Relaxed crystal structures

LaMn2P2 (I4/mmm), relaxed in revTPSS:
{"group": "I4/mmm", "cell": {"a": 3.722, "c": 11.74}, "sites": [["La", "2a", 0, 0, 0], ["Mn", "4d", 0, 0.5, 0.25], ["P", "4e", 0, 0, 0.3612]]}

RbPrMn4P4 (P4/mmm), relaxed in r2SCAN:
{"group": "P4/mmm", "cell": {"a": 3.959, "c": 12.99}, "sites": [["Rb", "1a", 0, 0, 0], ["Pr", "1d", 0.5, 0.5, 0.5], ["Mn", "4i", 0, 0.5, 0.2733], ["P", "2g", 0, 0, 0.3805], ["P", "2h", 0.5, 0.5, 0.1704]]}
